Relaxed structures from a DFT study of S on O's site in free-standing monolayer SnO

They can include metastable forms and reference structures, such as a clean host or a free molecule. Learned potentials proposed many of the starting structures, and made any amorphous part.

A slab (O49SSn50, charge -1, net moment 1 μB), relaxed in r2SCAN+rVV10:
100
Lattice="18.7767 0 0 0 18.7767 0 0 0 18" pbc="T T F"
Sn 1.817 16.771 7.444
Sn 16.959 16.771 7.444
Sn 5.462 1.885 7.641
Sn 13.319 1.885 7.641
Sn 1.813 1.97 7.598
Sn 16.963 1.97 7.598
Sn 2.042 9.377 7.636
Sn 5.846 9.388 7.636
Sn 9.388 9.382 7.645
Sn 12.93 9.389 7.636
Sn 16.737 9.378 7.635
Sn 1.922 12.951 7.561
Sn 16.857 12.952 7.56
Sn 5.747 13.211 7.607
Sn 13.03 13.21 7.606
Sn 9.387 13.329 7.634
Sn 5.479 16.909 7.599
Sn 13.299 16.906 7.597
Sn 9.39 17.053 7.646
Sn 9.39 1.73 7.658
Sn 9.389 5.453 7.667
Sn 5.711 5.554 7.676
Sn 13.068 5.555 7.676
Sn 1.921 5.805 7.697
Sn 16.856 5.807 7.696
O 2.248 18.739 8.052
O 16.529 18.738 8.055
O 0.001 9.402 8.592
O 7.396 1.752 8.713
O 11.385 1.753 8.713
O -0.001 6.041 8.73
O 9.389 7.408 8.715
O 5.841 11.334 8.747
O 12.936 11.335 8.748
O 9.388 11.366 8.679
O 0.001 12.857 8.669
O 3.841 13.068 8.687
O 14.938 13.068 8.685
O 1.803 14.768 8.711
O 16.976 14.768 8.711
O 7.388 17.022 8.698
O 11.39 17.02 8.698
O 5.367 -0.002 8.773
O 3.562 2.081 8.814
O 15.215 2.078 8.817
O 9.39 3.521 8.844
O 3.862 5.698 8.833
O 14.918 5.701 8.835
O 5.827 7.467 8.769
O 12.95 7.468 8.769
O 4.023 9.409 8.785
O 14.755 9.411 8.782
O 5.621 15.046 8.813
O 13.155 15.043 8.813
O 9.388 15.267 8.832
O 3.586 16.699 8.757
O 15.189 16.696 8.756
O 0.001 16.843 8.758
O 13.41 18.773 8.769
O 5.618 3.706 8.877
O 13.162 3.707 8.878
O 7.585 5.474 8.895
O 11.194 5.474 8.895
O 7.636 9.39 8.934
O 11.141 9.391 8.935
O 2.01 11.146 8.889
O 16.769 11.146 8.888
O 7.602 13.308 8.864
O 11.173 13.308 8.862
O 1.747 4.095 8.964
O 17.031 4.093 8.961
O 2.041 7.665 8.957
O 16.737 7.668 8.958
O 9.391 18.771 9.009
S 0.001 1.638 9.508
Sn 3.432 18.72 9.793
Sn 15.345 18.717 9.794
Sn 0.001 11.145 9.929
Sn 3.933 11.266 9.946
Sn 14.846 11.267 9.945
Sn 0.001 14.778 9.864
Sn 3.673 14.914 9.918
Sn 15.104 14.912 9.917
Sn 7.49 3.585 10.002
Sn 11.29 3.585 10.002
Sn 3.672 3.841 10.035
Sn 15.106 3.842 10.035
Sn 7.61 7.429 10
Sn 11.168 7.429 10
Sn 3.95 7.559 10.005
Sn 14.828 7.562 10.005
Sn 0 7.738 9.984
Sn 7.617 11.36 9.979
Sn 11.159 11.361 9.979
Sn 7.483 15.187 9.972
Sn 11.294 15.185 9.971
Sn 7.341 18.772 9.966
Sn 11.44 18.772 9.965
Sn -0.001 4.28 10.198
Sn 0.001 18.043 10.556

A slab (O49SSn50, charge -1, net moment 1 μB), relaxed in HSE06:
100
Lattice="18.8887 0 0 0 18.8887 0 0 0 18" pbc="T T F"
Sn 17.065 16.87 7.447
Sn 1.826 16.87 7.452
Sn 9.444 1.723 7.64
Sn 5.499 1.891 7.635
Sn 13.389 1.892 7.629
Sn 1.836 1.955 7.604
Sn 17.054 1.956 7.6
Sn 1.922 13.002 7.605
Sn 16.969 13.002 7.6
Sn 5.771 13.277 7.624
Sn 13.117 13.276 7.617
Sn 9.443 13.402 7.638
Sn 5.506 16.99 7.593
Sn 13.382 16.99 7.585
Sn 9.443 17.136 7.629
Sn 9.444 5.486 7.675
Sn 5.753 5.587 7.696
Sn 13.135 5.587 7.691
Sn 2.054 9.417 7.7
Sn 5.884 9.442 7.669
Sn 9.444 9.441 7.663
Sn 13.004 9.442 7.664
Sn 16.836 9.417 7.696
Sn 1.933 5.846 7.757
Sn 16.957 5.846 7.753
O 2.271 18.843 8.041
O 16.617 18.842 8.036
O 7.44 1.737 8.691
O 11.449 1.737 8.687
O 9.445 7.453 8.716
O 0 9.438 8.652
O 9.444 11.441 8.685
O 0 12.907 8.722
O 3.858 13.131 8.705
O 15.031 13.131 8.696
O 1.801 14.832 8.722
O 17.088 14.832 8.716
O 3.599 16.78 8.747
O 15.29 16.779 8.739
O 7.423 17.111 8.671
O 11.466 17.11 8.665
O 5.392 18.873 8.747
O 13.497 18.872 8.738
O 3.586 2.098 8.802
O 15.302 2.098 8.795
O 9.445 3.519 8.814
O 0 6.085 8.782
O 5.882 7.509 8.785
O 13.008 7.509 8.78
O 4.065 9.459 8.824
O 14.824 9.459 8.817
O 5.881 11.405 8.769
O 13.008 11.405 8.761
O 5.647 15.125 8.81
O 13.242 15.125 8.802
O 9.444 15.361 8.82
O 0 16.945 8.76
O 5.671 3.713 8.863
O 13.219 3.714 8.857
O 7.643 5.497 8.904
O 11.247 5.498 8.901
O 3.912 5.73 8.859
O 14.977 5.73 8.854
O 7.689 9.451 8.948
O 11.2 9.452 8.945
O 2.025 11.19 8.937
O 16.864 11.191 8.932
O 7.649 13.391 8.856
O 11.24 13.391 8.851
O 1.768 4.151 9.022
O 17.121 4.15 9.017
O 2.068 7.705 9.017
O 16.82 7.705 9.014
O 9.445 18.86 8.976
S -0.001 1.646 9.488
Sn 3.469 18.819 9.771
Sn 15.418 18.817 9.764
Sn -0.002 14.868 9.867
Sn 3.688 14.997 9.91
Sn 15.2 14.997 9.902
Sn 7.526 15.275 9.949
Sn 11.365 15.275 9.944
Sn 7.391 18.867 9.93
Sn 11.501 18.866 9.925
Sn 7.543 3.586 9.977
Sn 11.348 3.586 9.974
Sn 3.708 3.853 10.034
Sn 15.18 3.852 10.028
Sn 7.668 7.469 10
Sn 11.223 7.469 9.997
Sn 3.999 7.593 10.029
Sn 14.889 7.594 10.024
Sn -0.001 7.774 10.03
Sn -0.001 11.195 9.969
Sn 3.964 11.329 9.967
Sn 14.924 11.33 9.96
Sn 7.669 11.435 9.977
Sn 11.222 11.435 9.974
Sn -0.001 4.295 10.225
Sn -0.002 18.162 10.553

A slab (O49SSn50, charge -1, net moment 1 μB), relaxed in HSE06:
100
Lattice="18.8887 0 0 0 18.8887 0 0 0 18" pbc="T T F"
Sn 16.415 1.801 7.353
Sn 16.805 5.69 7.752
Sn 2.228 1.908 7.942
Sn 1.713 5.493 7.908
Sn 5.718 5.828 7.946
Sn 13.018 1.708 7.962
Sn 5.863 2.031 8.029
Sn 9.423 1.993 8.045
Sn 13.298 5.661 7.966
Sn 9.612 5.815 8.011
Sn 1.668 9.337 8.015
Sn 5.549 9.307 8.005
Sn 9.556 9.489 8.019
Sn 13.366 9.636 8.029
Sn 9.318 13.046 8.038
O 16.099 3.686 8.076
Sn 17.039 9.557 8.074
Sn 5.547 13.043 8.06
Sn 1.937 13.288 8.094
Sn 13.263 13.304 8.099
Sn 17.116 13.431 8.126
Sn 9.294 16.841 8.055
Sn 13.034 16.858 8.1
Sn 5.722 16.982 8.069
Sn 2.083 17.143 8.16
Sn 17.051 17.169 8.394
O 15.038 1.376 8.912
S 18.533 1.814 8.871
O 3.737 5.769 8.916
O 13.202 3.644 9.012
O 18.525 5.367 9.035
O 13.35 7.705 9.047
O 7.567 9.376 9.01
O 9.34 18.851 9.047
O 5.848 0.068 9.099
O 2.071 3.734 9.056
O 5.813 4.03 9.111
O 7.695 5.901 9.069
O 1.574 7.317 9.097
O 16.94 7.621 9.095
O 3.506 9.24 9.11
O 1.806 11.318 9.106
O 11.254 13.156 9.093
O 5.651 14.987 9.111
O 12.822 18.745 9.091
O 2.218 0.166 9.233
O 4.088 2.026 9.221
O 9.528 3.972 9.164
O 15.093 5.714 9.221
O 11.532 5.75 9.211
O 9.667 7.683 9.217
O 11.504 9.611 9.165
O 5.483 11.058 9.224
O 17.118 11.497 9.211
O 7.368 12.954 9.218
O 15.24 13.403 9.238
O 9.223 14.863 9.185
O 14.898 16.979 9.227
O 11.193 1.899 9.267
O 7.646 2.057 9.313
O 5.625 7.582 9.323
O 15.204 9.628 9.252
O 9.415 11.252 9.318
O 13.35 11.521 9.302
O 3.771 13.107 9.333
O 0.106 13.382 9.296
O 2.067 15.167 9.274
O 11.076 16.769 9.268
O 7.518 16.894 9.343
O 3.972 17.044 9.35
O 18.841 9.431 9.377
O 13.117 15.026 9.416
O 17.121 15.288 9.38
O 0.289 17.123 9.361
Sn 15.226 3.634 10.015
Sn 3.828 3.938 10.244
O 16.961 18.274 10.158
Sn 11.439 3.817 10.323
Sn 7.646 4.02 10.322
Sn 3.588 7.427 10.267
Sn 18.709 7.386 10.299
Sn 7.62 7.634 10.318
Sn 15.139 7.605 10.313
Sn 11.541 7.669 10.317
Sn 3.628 11.151 10.348
Sn 11.127 18.812 10.337
Sn 7.593 0.018 10.358
Sn 4 0.138 10.393
Sn 7.456 11.134 10.353
Sn 0.044 11.391 10.405
Sn 11.379 11.385 10.383
Sn 15.231 11.49 10.41
Sn 7.436 14.927 10.378
Sn 11.149 14.943 10.402
Sn 3.883 15.087 10.426
Sn 18.491 3.834 10.515
Sn 0.177 15.21 10.48
Sn 15.09 15.187 10.469
Sn 14.941 18.795 10.469
Sn 0.055 18.824 10.647

A slab (O49SSn50, charge -2), relaxed in r2SCAN+rVV10:
100
Lattice="18.7767 0 0 0 18.7767 0 0 0 18" pbc="T T F"
Sn 16.026 1.766 7.151
S 18.506 1.155 7.582
Sn 2.222 2.007 7.808
Sn 17.026 4.559 7.812
Sn 1.994 16.891 7.871
Sn 13.324 5.394 7.968
Sn 9.357 5.755 8.042
Sn 9.498 9.215 8.02
Sn 13.408 9.22 7.995
Sn 5.761 13.027 7.994
Sn 9.484 12.953 8.03
Sn 1.834 13.219 7.991
Sn 13.095 13.158 8.022
Sn 16.753 13.313 8.008
Sn 5.789 16.816 8.01
Sn 12.855 16.988 8.038
Sn 16.73 17.047 8.025
Sn 12.944 1.939 8.092
Sn 5.712 2.02 8.136
Sn 9.226 2.033 8.139
Sn 5.428 5.763 8.085
Sn 16.92 9.349 8.086
Sn 5.481 9.386 8.065
Sn 1.786 9.589 8.056
Sn 9.345 16.928 8.091
Sn 1.585 5.608 8.286
O 2.307 0.072 8.764
O 15.276 5.226 8.99
O 7.469 9.279 9.043
O 3.86 13.15 9.032
O 15.009 1.786 9.127
O 11.311 5.634 9.071
O 7.417 5.88 9.121
O 13.446 7.238 9.08
O 1.734 7.705 9.121
O 11.541 9.182 9.086
O 13.252 11.216 9.07
O 16.741 11.401 9.115
O 18.633 13.305 9.089
O 5.848 14.878 9.139
O 9.417 14.9 9.074
O 3.903 16.732 9.07
O 0.22 16.98 9.083
O 14.687 16.974 9.095
O 5.727 18.723 9.114
O 9.252 0.105 9.208
O 12.85 0.112 9.205
O 9.241 3.97 9.247
O 18.742 9.682 9.196
O 9.525 10.978 9.221
O 7.675 12.919 9.214
O 14.9 13.315 9.223
O 1.921 14.964 9.221
O 12.901 15.051 9.151
O 16.787 15.207 9.233
O 11.045 2.044 9.298
O 5.617 3.988 9.264
O 3.526 5.628 9.298
O 5.388 7.582 9.312
O 17.118 7.561 9.258
O 3.612 9.547 9.281
O 5.663 11.217 9.256
O 1.823 11.514 9.306
O 11.264 12.975 9.278
O 7.587 16.836 9.347
O 4.031 1.962 9.409
O 1.753 3.393 9.396
O 13.113 3.711 9.355
O 9.475 7.535 9.383
O 15.082 9.287 9.371
O 11.066 16.951 9.403
O 7.436 2.026 9.458
O 17.27 3.586 9.666
O 16.776 18.282 9.705
Sn 18.739 0.173 9.943
O 0.52 5.656 10.094
Sn 3.819 18.732 10.241
Sn 15.301 7.188 10.265
Sn 11.516 7.395 10.309
Sn 7.581 11.083 10.344
Sn 11.428 11.058 10.319
Sn 18.643 11.492 10.34
Sn 3.835 14.959 10.276
Sn 14.872 15.168 10.335
Sn 18.761 15.188 10.292
Sn 7.456 0.006 10.442
Sn 15.223 3.549 10.407
Sn 11.219 3.897 10.412
Sn 7.429 4.016 10.441
Sn 3.52 7.591 10.413
Sn 7.455 7.582 10.381
Sn 15.007 11.278 10.354
Sn 3.728 11.401 10.386
Sn 7.616 14.872 10.358
Sn 11.172 14.952 10.393
Sn 14.866 18.77 10.402
Sn 11.088 0.112 10.451
Sn 3.695 3.782 10.489
Sn 0.022 7.684 10.542
Sn 0.183 3.759 10.849

A slab (O49SSn50, charge -2), relaxed in r2SCAN+rVV10:
100
Lattice="18.7767 0 0 0 18.7767 0 0 0 18" pbc="T T F"
Sn 16.077 1.896 7.367
Sn 16.76 4.888 7.698
Sn 13.072 5.563 7.782
Sn 13.199 9.261 7.83
Sn 2.216 1.84 7.888
Sn 9.316 9.365 7.944
Sn 9.443 13.028 7.934
Sn 1.853 16.926 7.944
Sn 17.036 9.257 7.951
Sn 5.51 9.443 8.042
Sn 1.929 9.504 8.027
Sn 13.201 13.04 7.954
Sn 1.819 13.235 7.967
Sn 5.702 13.224 7.963
Sn 16.772 13.183 7.979
Sn 5.759 16.835 8.014
Sn 9.532 16.904 8.041
Sn 12.966 16.936 7.989
Sn 5.754 1.794 8.109
Sn 9.323 2.002 8.149
Sn 13.045 2.032 8.077
Sn 9.219 5.632 8.091
Sn 5.51 5.691 8.107
Sn 16.755 17.082 8.116
Sn 1.824 5.495 8.207
O 15.075 6.058 8.166
S 18.366 1.951 8.582
O 12.96 7.395 8.902
O 12.89 0.11 9.042
O 15.033 9.164 9.019
O 11.266 9.386 8.967
O 16.822 11.206 9.039
O 3.815 13.297 9.027
O 3.765 16.803 9.029
O 2.008 0.037 9.07
O 5.642 3.763 9.145
O 1.918 7.624 9.112
O 7.402 9.413 9.132
O 0.127 9.578 9.132
O 13.25 11.128 9.065
O 5.627 11.379 9.128
O 11.315 12.939 9.076
O 7.587 13.138 9.13
O 18.614 13.217 9.095
O 9.535 14.9 9.051
O 13.048 14.927 9.071
O 0.071 16.966 9.149
O 9.475 0.095 9.198
O 11.24 2.162 9.25
O 2.087 3.484 9.201
O 11.076 5.587 9.175
O 9.314 7.574 9.18
O 9.35 11.184 9.166
O 1.891 11.516 9.241
O 14.995 13.127 9.25
O 1.805 15.007 9.19
O 16.762 15.143 9.172
O 7.746 16.842 9.191
O 14.707 16.951 9.161
O 4.022 1.724 9.315
O 14.951 1.82 9.301
O 7.371 5.747 9.313
O 5.489 7.602 9.252
O 17.178 7.622 9.277
O 3.713 9.564 9.317
O 5.775 15.06 9.251
O 5.756 18.551 9.272
O 7.464 1.819 9.413
O 9.176 3.807 9.354
O 13.278 3.999 9.358
O 3.72 5.621 9.368
O 11.245 16.875 9.407
O 16.614 4.349 9.77
O 0.461 5.559 9.781
O 16.754 18.291 9.835
Sn 15.208 7.191 9.944
Sn 11.289 7.513 10.212
Sn 11.333 11.121 10.239
Sn 15.049 11.05 10.25
Sn 7.495 11.276 10.309
Sn 18.708 11.357 10.288
Sn 3.758 11.469 10.346
Sn 11.298 14.857 10.319
Sn 3.746 15.045 10.29
Sn 7.675 14.967 10.325
Sn 14.904 15.039 10.317
Sn 18.678 15.087 10.298
Sn 3.786 18.634 10.336
Sn 11.259 0.081 10.407
Sn 3.785 3.656 10.427
Sn 0.124 7.585 10.448
Sn 3.651 7.576 10.423
Sn 7.425 7.619 10.387
Sn 7.598 18.673 10.433
Sn 18.746 18.763 10.357
Sn 7.367 3.815 10.481
Sn 11.241 3.927 10.455
Sn 14.82 18.711 10.46
Sn 14.924 3.52 10.633
Sn 18.537 3.784 10.554

A slab (O49SSn50, charge -2), relaxed in r2SCAN+rVV10:
100
Lattice="18.7767 0 0 0 18.7767 0 0 0 18" pbc="T T F"
Sn 16.099 1.88 7.433
Sn 2.325 1.822 7.849
Sn 16.827 4.826 7.934
Sn 5.787 1.853 8.048
Sn 13.1 5.506 7.996
Sn 5.522 5.795 8.036
Sn 9.273 5.783 8.036
Sn 13.312 9.231 7.984
Sn 9.443 9.37 8.021
Sn 5.5 9.508 8.049
Sn 9.533 12.984 8.027
Sn 5.684 13.096 8.016
Sn 13.215 13.116 8.023
Sn 1.753 13.223 8.004
Sn 16.765 13.273 8.03
Sn 5.774 16.701 8.005
Sn 1.931 16.9 7.959
Sn 9.242 1.95 8.07
Sn 12.965 1.969 8.148
Sn 16.967 9.206 8.074
Sn 1.786 9.515 8.052
Sn 9.45 16.815 8.058
Sn 12.97 17.027 8.074
Sn 16.746 17.168 8.15
Sn 1.828 5.547 8.195
S 18.508 1.796 8.47
O 2.2 0.015 9.026
O 15.006 5.421 9.006
O 3.74 13.187 9.042
O 5.681 3.873 9.062
O 9.17 3.909 9.145
O 13.2 7.346 9.142
O 1.847 7.642 9.123
O 11.422 9.31 9.096
O 7.458 9.45 9.083
O 13.31 11.165 9.097
O 16.797 11.28 9.06
O 7.645 13.011 9.137
O 9.533 14.85 9.148
O 13.054 15.032 9.118
O 3.859 16.715 9.077
O 0.123 17.002 9.13
O 5.795 18.566 9.088
O 9.307 18.767 9.123
O 2.137 3.481 9.167
O 11.14 5.67 9.162
O 7.394 5.873 9.209
O 5.476 7.69 9.234
O 18.774 9.52 9.247
O 11.392 12.978 9.224
O 18.586 13.281 9.172
O 1.825 15.009 9.219
O 16.763 15.225 9.23
O 7.655 16.705 9.249
O 14.722 17.054 9.239
O 12.875 0.151 9.259
O 4.134 1.79 9.345
O 14.966 1.9 9.319
O 11.01 2.012 9.274
O 12.971 3.774 9.349
O 3.729 5.69 9.291
O 17.082 7.47 9.342
O 9.376 7.63 9.297
O 15.084 9.201 9.257
O 3.63 9.586 9.251
O 9.504 11.132 9.278
O 5.61 11.334 9.289
O 1.756 11.474 9.265
O 14.986 13.225 9.307
O 5.764 14.874 9.271
O 7.471 1.887 9.401
O 11.179 16.904 9.391
O 16.983 4.086 9.898
O 0.587 5.513 9.855
O 16.794 18.347 9.895
Sn 15.191 7.257 10.302
Sn 11.356 7.496 10.338
Sn 11.447 11.12 10.341
Sn 15.075 11.181 10.337
Sn 18.628 11.373 10.344
Sn 3.752 14.961 10.319
Sn 18.69 15.157 10.332
Sn 3.909 18.64 10.3
Sn 11.092 0.076 10.437
Sn 3.862 3.72 10.382
Sn 7.406 3.913 10.374
Sn 11.08 3.873 10.408
Sn 3.621 7.619 10.388
Sn 7.423 7.673 10.374
Sn 7.551 11.222 10.365
Sn 3.658 11.419 10.381
Sn 7.649 14.85 10.372
Sn 11.315 14.922 10.389
Sn 14.917 15.15 10.378
Sn 7.529 18.657 10.38
Sn 0.024 18.767 10.356
Sn 14.862 0.054 10.547
Sn 14.994 3.75 10.53
Sn 0.075 7.496 10.506
Sn 0.131 3.612 10.567

A slab (O49SSn50, charge -2, net moment 2 μB), relaxed in r2SCAN+rVV10:
100
Lattice="18.7767 0 0 0 18.7767 0 0 0 18" pbc="T T F"
Sn 3.008 1.874 7.434
Sn 6.107 1.878 7.727
Sn 16.457 1.876 7.821
Sn 5.751 5.434 7.933
Sn 1.869 9.194 7.918
Sn 5.418 9.357 7.853
Sn 9.306 9.479 7.882
Sn 13.261 9.501 7.948
Sn 13.26 13.032 7.948
Sn 9.305 13.051 7.882
Sn 5.419 13.174 7.853
Sn 1.871 13.338 7.917
Sn 5.752 17.098 7.934
Sn 12.89 1.877 8.011
Sn 16.796 5.533 7.956
Sn 9.405 5.814 7.987
Sn 13.094 5.834 7.98
Sn 17.096 9.331 7.952
Sn 17.095 13.202 7.951
Sn 9.404 16.717 7.988
Sn 13.092 16.697 7.98
Sn 16.797 16.998 7.955
Sn 9.41 1.877 8.212
Sn 1.964 5.203 8.189
Sn 1.965 17.328 8.188
S 0.259 1.877 8.55
O 1.845 11.266 8.84
O 7.321 9.47 8.928
O 11.27 9.539 8.944
O 11.269 12.993 8.945
O 7.321 13.059 8.93
O 16.532 0.103 9.04
O 16.531 3.65 9.04
O 12.97 3.924 9.021
O 5.53 7.511 8.978
O 5.369 11.265 9.006
O 5.531 15.02 8.977
O 12.969 18.606 9.021
O 6.091 0.223 9.052
O 6.09 3.533 9.052
O 9.486 3.983 9.126
O 18.588 5.414 9.13
O 7.537 5.802 9.111
O 1.935 7.193 9.092
O 16.959 7.474 9.11
O 15.225 9.471 9.059
O 17.188 11.267 9.06
O 15.225 13.063 9.059
O 16.959 15.059 9.112
O 1.937 15.339 9.092
O 7.537 16.731 9.113
O 18.59 17.117 9.128
O 9.485 18.55 9.126
O 4.044 5.347 9.186
O 14.931 5.754 9.166
O 11.271 5.938 9.189
O 9.333 7.745 9.165
O 13.203 7.755 9.195
O 0.158 9.227 9.22
O 3.6 9.288 9.17
O 9.265 11.265 9.154
O 3.601 13.243 9.17
O 0.158 13.306 9.219
O 9.332 14.786 9.164
O 13.201 14.777 9.196
O 11.269 16.594 9.19
O 14.93 16.777 9.164
O 4.045 17.184 9.188
O 14.601 1.876 9.256
O 13.276 11.267 9.255
O 11.262 1.877 9.436
O 3.596 1.877 9.456
O 8.215 1.878 9.924
O 1.925 4.223 10.048
O 1.926 18.309 10.047
Sn 7.377 7.638 10.208
Sn 0.186 11.267 10.241
Sn 3.589 11.265 10.205
Sn 7.294 11.265 10.169
Sn 11.242 11.266 10.241
Sn 7.377 14.892 10.209
Sn 14.818 3.789 10.287
Sn 0.054 7.294 10.285
Sn 3.781 7.332 10.256
Sn 15.106 7.6 10.297
Sn 11.253 7.767 10.291
Sn 15.247 11.267 10.274
Sn 11.251 14.764 10.292
Sn 15.106 14.933 10.297
Sn 0.055 15.238 10.285
Sn 3.783 15.199 10.256
Sn 14.818 18.741 10.287
Sn 18.692 0.065 10.409
Sn 18.692 3.69 10.41
Sn 11.259 3.934 10.354
Sn 11.258 18.598 10.354
Sn 7.669 3.847 10.452
Sn 7.669 18.686 10.453
Sn 3.888 0.087 10.566
Sn 3.888 3.668 10.565

A slab (O49SSn50, charge -2), relaxed in HSE06:
100
Lattice="18.8887 0 0 0 18.8887 0 0 0 18" pbc="T T F"
Sn 16.203 1.95 7.379
Sn 16.833 4.926 7.693
Sn 13.163 5.6 7.769
Sn 13.262 9.324 7.812
Sn 2.234 1.828 7.865
Sn 9.367 9.453 7.918
Sn 9.498 13.12 7.917
Sn 13.296 13.118 7.947
Sn 17.151 9.324 7.959
Sn 5.553 9.517 8.027
Sn 1.956 9.552 8.036
Sn 16.878 13.238 7.989
Sn 1.829 13.307 7.978
Sn 5.729 13.323 7.955
Sn 5.776 16.925 8.006
Sn 1.842 17.031 7.957
Sn 9.604 16.99 8.025
Sn 13.057 17.025 7.982
Sn 5.792 1.773 8.078
Sn 9.375 1.989 8.117
Sn 13.12 2.034 8.052
Sn 5.56 5.737 8.084
Sn 9.261 5.655 8.064
Sn 16.865 17.169 8.129
Sn 1.845 5.516 8.203
O 15.155 6.115 8.152
S 18.488 2.035 8.622
O 12.972 7.44 8.838
O 11.319 9.477 8.938
O 12.958 0.108 8.996
O 15.095 9.212 8.998
O 13.335 11.208 9.049
O 16.912 11.251 9.042
O 11.39 13.019 9.036
O 3.839 13.392 9.018
O 9.606 14.986 9.038
O 3.759 16.899 9.019
O 2.004 0.041 9.071
O 2.209 3.528 9.088
O 5.687 3.769 9.086
O 9.36 7.637 9.113
O 1.939 7.685 9.135
O 7.449 9.496 9.11
O 0.145 9.651 9.115
O 9.395 11.281 9.142
O 5.662 11.467 9.097
O 7.624 13.243 9.103
O 18.711 13.273 9.104
O 13.143 15.004 9.067
O 7.808 16.934 9.148
O 9.549 0.086 9.175
O 11.309 2.184 9.191
O 11.087 5.61 9.172
O 5.548 7.663 9.219
O 15.102 13.206 9.246
O 1.794 15.082 9.186
O 5.801 15.169 9.25
O 16.871 15.238 9.166
O 0.072 17.071 9.176
O 14.798 17.054 9.154
O 4.058 1.697 9.269
O 15.018 1.843 9.291
O 9.202 3.794 9.3
O 3.775 5.681 9.34
O 7.422 5.779 9.293
O 17.28 7.716 9.312
O 3.757 9.63 9.304
O 1.918 11.593 9.251
O 5.788 18.622 9.266
O 7.497 1.789 9.373
O 13.341 4.04 9.35
O 11.328 16.963 9.385
O 16.658 4.397 9.781
O 0.464 5.58 9.775
O 16.855 18.427 9.808
Sn 15.306 7.263 9.922
Sn 11.324 7.561 10.158
Sn 15.128 11.104 10.231
Sn 11.397 11.204 10.202
Sn 18.848 -0.001 10.349
Sn 7.482 7.676 10.34
Sn 7.538 11.366 10.274
Sn 18.833 11.413 10.281
Sn 3.796 11.541 10.325
Sn 11.375 14.938 10.29
Sn 3.757 15.139 10.273
Sn 7.721 15.066 10.294
Sn 15 15.118 10.301
Sn 18.789 15.162 10.294
Sn 3.807 18.74 10.312
Sn 11.335 0.065 10.364
Sn 3.844 3.673 10.36
Sn 7.409 3.815 10.427
Sn 11.289 3.936 10.411
Sn 0.148 7.624 10.442
Sn 3.706 7.622 10.399
Sn 7.645 18.764 10.394
Sn 14.918 18.824 10.433
Sn 14.964 3.537 10.621
Sn 18.549 3.867 10.582

A slab (O49SSn50, charge -2, net moment 2 μB), relaxed in HSE06:
100
Lattice="18.8887 0 0 0 18.8887 0 0 0 18" pbc="T T F"
Sn 3.111 1.887 7.422
Sn 6.203 1.889 7.61
Sn 16.571 1.888 7.794
Sn 5.794 5.444 7.908
Sn 16.904 5.588 7.931
Sn 13.196 5.899 7.947
Sn 1.915 9.257 7.918
Sn 5.456 9.404 7.864
Sn 17.236 9.392 7.93
Sn 9.36 9.54 7.864
Sn 13.351 9.577 7.913
Sn 9.36 13.125 7.864
Sn 13.351 13.089 7.913
Sn 5.456 13.261 7.863
Sn 17.236 13.275 7.93
Sn 1.916 13.408 7.918
Sn 9.49 16.791 7.95
Sn 13.196 16.767 7.946
Sn 16.904 17.078 7.931
Sn 5.794 17.223 7.908
Sn 13.016 1.888 7.974
Sn 9.491 5.875 7.95
Sn 9.538 1.889 8.178
Sn 1.997 5.236 8.191
Sn 1.997 17.43 8.191
S 0.229 1.889 8.555
O 1.882 11.333 8.831
O 6.257 0.24 8.92
O 6.257 3.538 8.92
O 7.368 9.515 8.922
O 11.343 9.616 8.898
O 11.342 13.05 8.898
O 7.368 13.151 8.922
O 16.6 0.08 8.976
O 16.599 3.697 8.975
O 13.079 3.966 8.961
O 7.604 5.869 9.032
O 5.555 7.554 8.979
O 15.347 9.547 9.001
O 5.412 11.333 9.005
O 17.341 11.333 9.031
O 15.347 13.119 9
O 5.555 15.112 8.978
O 7.604 16.798 9.032
O 13.079 18.699 8.961
O 9.588 4.03 9.072
O 18.699 5.45 9.104
O 15.03 5.832 9.129
O 1.982 7.215 9.078
O 17.085 7.54 9.091
O 9.417 7.8 9.133
O 9.311 11.333 9.121
O 9.416 14.866 9.133
O 17.085 15.127 9.091
O 1.982 15.45 9.078
O 15.03 16.833 9.129
O 18.7 17.216 9.104
O 9.588 18.636 9.072
O 14.695 1.888 9.247
O 4.104 5.328 9.196
O 11.378 5.996 9.158
O 13.298 7.841 9.154
O 0.199 9.273 9.2
O 3.631 9.344 9.181
O 13.373 11.333 9.225
O 3.631 13.321 9.181
O 0.199 13.393 9.2
O 13.298 14.825 9.154
O 11.377 16.67 9.157
O 4.104 17.338 9.196
O 11.374 1.889 9.368
O 3.633 1.889 9.463
O 8.354 1.889 9.88
O 1.925 4.247 10.047
O 1.925 18.419 10.047
Sn 7.349 11.333 10.144
Sn 14.912 3.826 10.235
Sn 3.823 7.368 10.244
Sn 7.438 7.667 10.168
Sn 15.211 7.676 10.248
Sn 11.342 7.835 10.243
Sn 0.215 11.333 10.214
Sn 3.63 11.333 10.198
Sn 11.317 11.333 10.193
Sn 15.36 11.333 10.221
Sn 11.341 14.831 10.243
Sn 7.438 14.999 10.167
Sn 15.211 14.99 10.247
Sn 3.824 15.298 10.243
Sn 14.912 18.839 10.235
Sn 11.366 3.978 10.287
Sn 0.07 7.341 10.253
Sn 0.07 15.325 10.253
Sn 11.366 18.688 10.287
Sn 18.794 0.049 10.379
Sn 18.793 3.728 10.379
Sn 7.762 3.85 10.366
Sn 7.762 18.816 10.366
Sn 3.859 0.091 10.578
Sn 3.859 3.687 10.578
